Relaxed structures: Pm-3m MgAu(111) on I41/a BaWO4(001)

5 cells of MgAu(111) on 3 of BaWO4(001), with [1-21] along [110]; the film is strained by +3.5% and −0.5% in the plane and −0.5% along its normal. The learned potential PET-MAD placed the film on the substrate, for up to three pairs of terminations. DFT then relaxed up to 6 Å on each side of the interface, with the rest of the substrate held and the rest of the film rigid, and the same atoms of each slab alone.

The interface (35 Au, 18 Ba, 35 Mg, 72 O and 18 W atoms), relaxed in r2SCAN+rVV10:
178
Lattice="5.609 5.609 0 -11.2181 5.609 0 0 0 44.8" pbc="T T F"
O -1.224 2.014 6.841
O -4.401 3.602 6.841
O 1.208 3.602 6.841
O -6.833 7.623 6.841
O -1.224 7.623 6.841
O -4.401 9.211 6.841
W -0.004 2.802 7.846
Ba -8.413 5.607 7.761
Ba -2.804 5.607 7.761
Ba 2.805 5.607 7.761
W -5.613 8.411 7.846
W -0.004 8.411 7.846
O 0.81 1.493 8.78
O -6.423 4.106 8.791
O -0.814 4.106 8.791
O -4.799 7.102 8.78
O 0.81 7.102 8.78
O -6.423 9.715 8.791
O -2.076 1.507 9.917
O -3.533 4.098 9.915
O 2.076 4.098 9.915
O -7.685 7.116 9.917
O -2.076 7.116 9.917
O -3.533 9.707 9.915
Ba 0.001 0 10.903
W -2.804 2.803 10.905
Ba -5.608 5.609 10.903
Ba 0.001 5.609 10.903
W -8.413 8.412 10.905
W -2.804 8.412 10.905
O -4.1 2.088 11.902
O 1.509 2.088 11.902
O -1.509 3.521 11.902
O -4.1 7.697 11.902
O -7.118 9.13 11.902
O -1.509 9.13 11.902
O -9.709 4.892 13.043
O -4.1 4.892 13.043
O 1.509 4.892 13.043
O -7.118 6.326 13.043
O -1.509 6.326 13.043
O 4.1 6.326 13.043
Ba -5.609 2.804 14.043
Ba 0 2.804 14.043
W -8.414 5.609 14.043
W -2.804 5.609 14.043
W 2.804 5.609 14.043
Ba -5.609 8.414 14.043
O -7.697 4.314 15.042
O -2.088 4.314 15.042
O 3.521 4.314 15.042
O -9.13 6.904 15.042
O -3.521 6.904 15.042
O 2.088 6.904 15.042
O -0.717 1.295 16.183
O -4.892 4.314 16.183
O 0.717 4.314 16.183
O -6.326 6.904 16.183
O -0.717 6.904 16.183
O -4.892 9.923 16.183
W 0 0 17.183
Ba -2.804 2.804 17.183
Ba 2.804 2.804 17.183
W -5.609 5.609 17.183
W 0 5.609 17.183
Ba -2.804 8.414 17.183
O -6.904 4.892 18.183
O -1.295 4.892 18.183
O 4.314 4.892 18.183
O -9.923 6.326 18.183
O -4.314 6.326 18.183
O 1.295 6.326 18.183
O -1.295 2.088 19.323
O -4.314 3.521 19.323
O 1.295 3.521 19.323
O -6.904 7.697 19.323
O -1.295 7.697 19.323
O -4.314 9.13 19.323
W -5.611 2.819 20.334
W 0 2.791 20.305
Ba -2.806 5.624 20.303
W -5.61 8.423 20.316
Ba -8.417 5.619 20.36
Ba 2.792 5.562 20.361
O 0.732 1.484 21.257
O -0.674 4.108 21.314
O -6.306 4.158 21.304
O -4.959 7.097 21.334
O 0.813 7.188 21.329
O -6.339 9.731 21.261
O -2.006 1.614 22.302
O -1.754 7.306 22.27
O -3.745 9.469 22.383
O -3.552 4.2 22.474
O 2.376 4.303 22.882
O -8.098 6.912 22.956
W -2.87 2.787 23.325
W -2.723 8.359 23.324
Ba 0.023 0.072 23.428
Ba 0.061 5.4 23.474
Ba -5.696 5.759 23.506
W 2.753 2.816 23.861
O 0.95 2.565 24.309
O 1.467 7.557 24.277
O -6.734 8.994 24.294
O -7.356 3.813 24.382
O -3.597 7.176 24.357
O -1.657 3.409 24.45
Mg -0.191 2.855 25.913
Mg -7.738 4.782 26.19
Mg -3.206 6.362 26.208
Mg -6.576 9.397 26.21
Mg 1.268 7.415 26.251
Au -8.434 7.476 26.675
Au -5.047 4.407 26.997
Au -0.607 5.498 26.962
Au 3.88 6.436 26.979
Au -4.07 8.806 27.22
Mg 1.963 4.596 27.756
Mg -10.371 5.828 27.823
Mg -2.518 3.602 27.949
Mg -5.951 6.869 27.908
Mg -1.335 8.045 28
Au 0.071 2.807 28.723
Au -7.809 5.024 28.921
Au -3.27 6.171 28.933
Au 1.259 7.258 28.936
Au -6.64 9.546 28.932
Mg -8.574 7.658 29.706
Mg -1.784 0.927 29.802
Mg -5.186 4.285 29.83
Mg -0.672 5.384 29.815
Mg -4.072 8.749 29.901
Au 1.921 4.624 30.63
Au -2.588 3.532 30.746
Au -10.417 5.782 30.678
Au -6 6.91 30.718
Au -1.455 8.002 30.777
Mg 0.016 2.767 31.687
Mg -7.836 5.011 31.687
Mg -3.349 6.132 31.687
Mg 1.138 7.254 31.687
Mg -6.715 9.498 31.687
Au -5.219 4.263 32.621
Au -0.732 5.385 32.621
Au 3.756 6.506 32.621
Au -8.584 7.628 32.621
Au -4.097 8.75 32.621
Mg -2.633 3.49 33.592
Mg 1.854 4.611 33.592
Mg -10.486 5.733 33.592
Mg -5.998 6.855 33.592
Mg -1.511 7.977 33.592
Au -0.036 2.724 34.483
Au -7.889 4.967 34.483
Au -3.401 6.089 34.483
Au 1.086 7.211 34.483
Au -6.767 9.454 34.483
Mg -5.291 4.202 35.339
Mg -0.804 5.324 35.339
Mg 3.683 6.446 35.339
Mg -8.657 7.568 35.339
Mg -4.17 8.69 35.339
Au -2.707 3.421 36.482
Au 1.78 4.543 36.482
Au -10.56 5.665 36.482
Au -6.073 6.786 36.482
Au -1.585 7.908 36.482
Mg -0.093 2.671 37.325
Mg -7.945 4.914 37.325
Mg -3.458 6.036 37.325
Mg 1.029 7.158 37.325
Mg -6.823 9.402 37.325
Au -5.343 4.146 37.919
Au -0.856 5.268 37.919
Au 3.631 6.39 37.919
Au -8.708 7.512 37.919
Au -4.221 8.634 37.919

The strained slab of Pm-3m MgAu(111) alone (35 Au and 35 Mg atoms), relaxed in r2SCAN+rVV10:
70
Lattice="5.609 5.609 0 -11.2181 5.609 0 0 0 25.6" pbc="T T F"
Mg 0.136 2.772 6.952
Mg -7.717 5.016 6.952
Mg -3.228 6.138 6.952
Mg 1.258 7.261 6.952
Mg -6.593 9.504 6.952
Au -1.741 0.873 7.72
Au -5.107 4.239 7.72
Au -0.619 5.36 7.72
Au -8.472 7.604 7.72
Au -3.984 8.726 7.72
Mg -2.512 3.498 8.614
Mg 1.976 4.619 8.613
Mg -10.364 5.741 8.614
Mg -5.877 6.863 8.613
Mg -1.389 7.984 8.614
Au 0.081 2.74 9.679
Au -7.771 4.982 9.679
Au -3.286 6.105 9.679
Au 1.204 7.224 9.679
Au -6.65 9.469 9.679
Mg -5.178 4.226 10.542
Mg -0.692 5.349 10.542
Mg 3.797 6.47 10.542
Mg -8.544 7.592 10.542
Mg -4.057 8.714 10.542
Au -2.58 3.485 11.453
Au 1.906 4.607 11.452
Au -10.433 5.728 11.454
Au -5.946 6.85 11.452
Au -1.459 7.973 11.453
Mg 0.022 2.703 12.431
Mg -7.83 4.947 12.431
Mg -3.343 6.068 12.431
Mg 1.144 7.19 12.431
Mg -6.709 9.434 12.431
Au -5.213 4.199 13.366
Au -0.726 5.321 13.366
Au 3.762 6.442 13.366
Au -8.578 7.564 13.366
Au -4.091 8.686 13.366
Mg -2.627 3.426 14.336
Mg 1.86 4.547 14.336
Mg -10.479 5.669 14.336
Mg -5.992 6.791 14.336
Mg -1.505 7.913 14.336
Au -0.03 2.66 15.227
Au -7.882 4.903 15.227
Au -3.395 6.025 15.227
Au 1.092 7.147 15.227
Au -6.761 9.39 15.227
Mg -5.285 4.138 16.083
Mg -0.798 5.26 16.083
Mg 3.689 6.382 16.083
Mg -8.651 7.504 16.083
Mg -4.163 8.626 16.083
Au -2.701 3.357 17.227
Au 1.786 4.479 17.227
Au -10.554 5.601 17.227
Au -6.066 6.722 17.227
Au -1.579 7.844 17.227
Mg -0.087 2.607 18.069
Mg -7.939 4.85 18.069
Mg -3.452 5.972 18.069
Mg 1.035 7.094 18.069
Mg -6.817 9.338 18.069
Au -5.337 4.082 18.664
Au -0.85 5.204 18.664
Au 3.637 6.326 18.664
Au -8.702 7.448 18.664
Au -4.215 8.57 18.664

The interface (35 Au, 18 Ba, 35 Mg, 72 O and 18 W atoms), relaxed in r2SCAN+rVV10:
178
Lattice="5.609 5.609 0 -11.2181 5.609 0 0 0 44.8" pbc="T T F"
O -1.224 2.014 6.737
O -4.401 3.602 6.737
O 1.208 3.602 6.737
O -6.833 7.623 6.737
O -1.224 7.623 6.737
O -4.401 9.211 6.737
W -0.004 2.802 7.742
Ba -8.413 5.607 7.657
Ba -2.804 5.607 7.657
Ba 2.805 5.607 7.657
W -5.613 8.411 7.742
W -0.004 8.411 7.742
O 0.81 1.493 8.676
O -6.423 4.106 8.687
O -0.814 4.106 8.687
O -4.799 7.102 8.676
O 0.81 7.102 8.676
O -6.423 9.715 8.687
O -2.076 1.507 9.813
O -3.533 4.098 9.811
O 2.076 4.098 9.811
O -7.685 7.116 9.813
O -2.076 7.116 9.813
O -3.533 9.707 9.811
Ba 0.001 0 10.799
W -2.804 2.803 10.801
Ba -5.608 5.609 10.799
Ba 0.001 5.609 10.799
W -8.413 8.412 10.801
W -2.804 8.412 10.801
O -4.1 2.088 11.798
O 1.509 2.088 11.798
O -1.509 3.521 11.798
O -4.1 7.697 11.798
O -7.118 9.13 11.798
O -1.509 9.13 11.798
O -9.709 4.892 12.938
O -4.1 4.892 12.938
O 1.509 4.892 12.938
O -7.118 6.326 12.938
O -1.509 6.326 12.938
O 4.1 6.326 12.938
Ba -5.609 2.804 13.938
Ba 0 2.804 13.938
W -8.414 5.609 13.938
W -2.804 5.609 13.938
W 2.804 5.609 13.938
Ba -5.609 8.414 13.938
O -7.697 4.314 14.938
O -2.088 4.314 14.938
O 3.521 4.314 14.938
O -9.13 6.904 14.938
O -3.521 6.904 14.938
O 2.088 6.904 14.938
O -0.717 1.295 16.079
O -4.892 4.314 16.079
O 0.717 4.314 16.079
O -6.326 6.904 16.079
O -0.717 6.904 16.079
O -4.892 9.923 16.079
W 0 0 17.078
Ba -2.804 2.804 17.078
Ba 2.804 2.804 17.078
W -5.609 5.609 17.078
W 0 5.609 17.078
Ba -2.804 8.414 17.078
O -6.904 4.892 18.078
O -1.295 4.892 18.078
O 4.314 4.892 18.078
O -9.923 6.326 18.078
O -4.314 6.326 18.078
O 1.295 6.326 18.078
O -1.295 2.088 19.219
O -4.314 3.521 19.219
O 1.295 3.521 19.219
O -6.904 7.697 19.219
O -1.295 7.697 19.219
O -4.314 9.13 19.219
W -5.61 2.814 20.225
W -0.004 2.802 20.218
Ba -8.429 5.623 20.203
Ba 2.785 5.569 20.208
Ba -2.781 5.65 20.202
W -5.611 8.419 20.212
O 0.716 1.536 21.244
O -6.366 4.103 21.203
O -0.69 4.113 21.217
O -4.903 7.111 21.196
O 0.74 7.14 21.233
O -6.35 9.693 21.219
O -2.033 1.49 22.224
O -3.668 4.08 22.174
O -3.627 9.725 22.247
O -1.965 7.203 22.347
O -7.782 7.074 22.402
O 2.233 4.145 22.591
W -2.836 2.812 23.122
Ba -5.592 5.669 23.33
W -2.806 8.499 23.263
Ba 5.517 5.549 23.412
Ba 0.03 5.596 23.449
W -8.387 8.338 23.495
O -1.592 3.624 24.054
O -4.076 7.719 24.17
O -3.998 2.089 24.284
O 1.499 1.984 24.444
O -7.291 3.786 24.359
O -6.928 8.759 24.45
Au 2.314 4.661 26.318
Mg 1.676 7.281 26.31
Mg -7.289 4.125 26.415
Au -1.056 7.051 26.374
Au -4.293 10.491 26.399
Mg 1.135 2.07 26.503
Au -1.485 2.776 26.525
Au -5.404 6.111 26.484
Mg -6.407 8.745 26.488
Mg -2.855 5.193 26.971
Au 4.482 5.83 27.722
Au -7.903 6.762 27.849
Au -3.548 8.006 27.814
Au -4.883 3.593 27.931
Au -0.036 4.736 27.901
Mg 2.525 3.836 28.842
Mg -2.18 2.739 28.954
Mg -9.926 5.022 28.955
Mg -5.391 6.196 29.028
Mg -0.992 7.237 28.952
Au -7.304 4.272 29.643
Au 0.556 2.014 29.651
Au 1.625 6.421 29.714
Au -6.169 8.745 29.747
Au -2.852 5.335 29.816
Mg 4.251 5.741 30.642
Mg -4.745 3.446 30.724
Mg -0.227 4.564 30.69
Mg -8.094 6.859 30.698
Mg -3.573 8.007 30.695
Au -2.132 2.715 31.65
Au 2.355 3.837 31.65
Au -5.498 6.08 31.65
Au -1.01 7.202 31.65
Au -4.376 10.568 31.65
Mg 0.485 1.967 32.584
Mg -7.367 4.211 32.584
Mg -2.88 5.333 32.584
Mg 1.607 6.454 32.584
Mg -6.245 8.698 32.584
Au -4.773 3.439 33.539
Au -0.286 4.561 33.539
Au 4.202 5.682 33.539
Au -8.138 6.804 33.539
Au -3.651 7.926 33.539
Mg -2.174 2.675 34.468
Mg 2.314 3.797 34.468
Mg -5.539 6.041 34.468
Mg -1.052 7.163 34.468
Mg -4.417 10.528 34.468
Au 0.417 1.903 35.325
Au -7.436 4.147 35.325
Au -2.948 5.269 35.325
Au 1.539 6.391 35.325
Au -6.314 8.634 35.325
Mg -4.829 3.393 36.376
Mg -0.341 4.514 36.376
Mg 4.146 5.636 36.376
Mg -8.194 6.758 36.376
Mg -3.707 7.88 36.376
Au -2.217 2.637 37.258
Au 2.27 3.759 37.258
Au -5.583 6.003 37.258
Au -1.096 7.124 37.258
Au -4.461 10.49 37.258
Mg 0.385 1.879 38.082
Mg -7.468 4.123 38.082
Mg -2.981 5.245 38.082
Mg 1.506 6.367 38.082
Mg -6.346 8.61 38.082

The strained slab of Pm-3m MgAu(111) alone (35 Au and 35 Mg atoms), relaxed in r2SCAN+rVV10:
70
Lattice="5.609 5.609 0 -11.2181 5.609 0 0 0 25.6" pbc="T T F"
Au -2.045 2.741 6.961
Au 2.442 3.863 6.961
Au -9.897 4.985 6.961
Au -5.41 6.107 6.961
Au -0.923 7.228 6.962
Mg 0.551 1.987 7.455
Mg -7.3 4.231 7.455
Mg -2.815 5.352 7.455
Mg 1.673 6.475 7.455
Mg -6.18 8.718 7.455
Au -0.196 4.616 8.348
Au 4.291 5.737 8.349
Au -8.049 6.86 8.35
Au -3.561 7.982 8.347
Au -4.684 3.493 8.353
Mg -2.11 2.712 9.515
Mg 2.375 3.835 9.515
Mg -5.477 6.079 9.515
Mg -0.991 7.199 9.515
Mg -4.355 10.565 9.515
Au -7.35 4.18 10.35
Au 1.624 6.425 10.35
Au 0.503 1.936 10.35
Au -2.864 5.301 10.35
Au -6.229 8.668 10.35
Mg -4.756 3.423 11.257
Mg -0.268 4.545 11.256
Mg 4.218 5.667 11.256
Mg -8.121 6.789 11.256
Mg -3.634 7.911 11.256
Au -2.166 2.661 12.23
Au 2.321 3.783 12.23
Au -5.532 6.026 12.23
Au -1.044 7.148 12.23
Au -4.41 10.513 12.23
Mg 0.451 1.913 13.164
Mg -7.401 4.157 13.164
Mg -2.914 5.278 13.164
Mg 1.573 6.4 13.164
Mg -6.279 8.644 13.164
Au -4.807 3.385 14.119
Au -0.319 4.506 14.119
Au 4.168 5.628 14.119
Au -8.172 6.75 14.119
Au -3.685 7.872 14.119
Mg -2.208 2.621 15.048
Mg 2.28 3.743 15.048
Mg -5.573 5.987 15.048
Mg -1.086 7.108 15.048
Mg -4.451 10.474 15.048
Au 0.383 1.849 15.905
Au -7.47 4.093 15.905
Au -2.982 5.215 15.905
Au 1.505 6.336 15.905
Au -6.348 8.58 15.905
Mg -4.863 3.338 16.956
Mg -0.375 4.46 16.956
Mg 4.112 5.582 16.956
Mg -8.228 6.704 16.956
Mg -3.741 7.825 16.956
Au -2.252 2.583 17.837
Au 2.236 3.705 17.837
Au -5.617 5.948 17.837
Au -1.13 7.07 17.837
Au -4.495 10.435 17.837
Mg 0.351 1.825 18.662
Mg -7.502 4.069 18.662
Mg -3.015 5.191 18.662
Mg 1.473 6.312 18.662
Mg -6.38 8.556 18.662
